Relaxed crystal structures

W2Mo3Si3 (Ibam), relaxed in PBEsol:
{"group": "Ibam", "cell": {"a": 9.602, "b": 9.62, "c": 4.879}, "sites": [["W", "8j", 0.2245, 0.4247, 0], ["Mo", "4a", 0, 0, 0.25], ["Mo", "8j", 0.0776, 0.7238, 0], ["Si", "4b", 0.5, 0, 0.25], ["Si", "8j", 0.1661, 0.1685, 0]]}

V2W4Mo3 (P-3m1), relaxed in r2SCAN:
{"group": "P-3m1", "cell": {"a": 4.412, "c": 8.103}, "sites": [["V", "2d", "1/3", "2/3", 0.2223], ["W", "2c", 0, 0, 0.3314], ["W", "2d", "1/3", "2/3", 0.8884], ["Mo", "1a", 0, 0, 0], ["Mo", "2d", "1/3", "2/3", 0.5559]]}

V2W4Mo3 (I4/mmm), relaxed in r2SCAN:
{"group": "I4/mmm", "cell": {"a": 3.124, "c": 28.05}, "sites": [["Mo", "2a", 0, 0, 0], ["V", "4e", 0, 0, 0.4463], ["Mo", "4e", 0, 0, 0.1083], ["W", "4e", 0, 0, 0.3359], ["W", "4e", 0, 0, 0.2217]]}

Ta2W3Mo4 (P-3m1), relaxed in r2SCAN:
{"group": "P-3m1", "cell": {"a": 4.492, "c": 8.316}, "sites": [["Ta", "2d", "1/3", "2/3", 0.2214], ["W", "1a", 0, 0, 0], ["W", "2d", "1/3", "2/3", 0.5602], ["Mo", "2c", 0, 0, 0.3374], ["Mo", "2d", "1/3", "2/3", 0.8882]]}
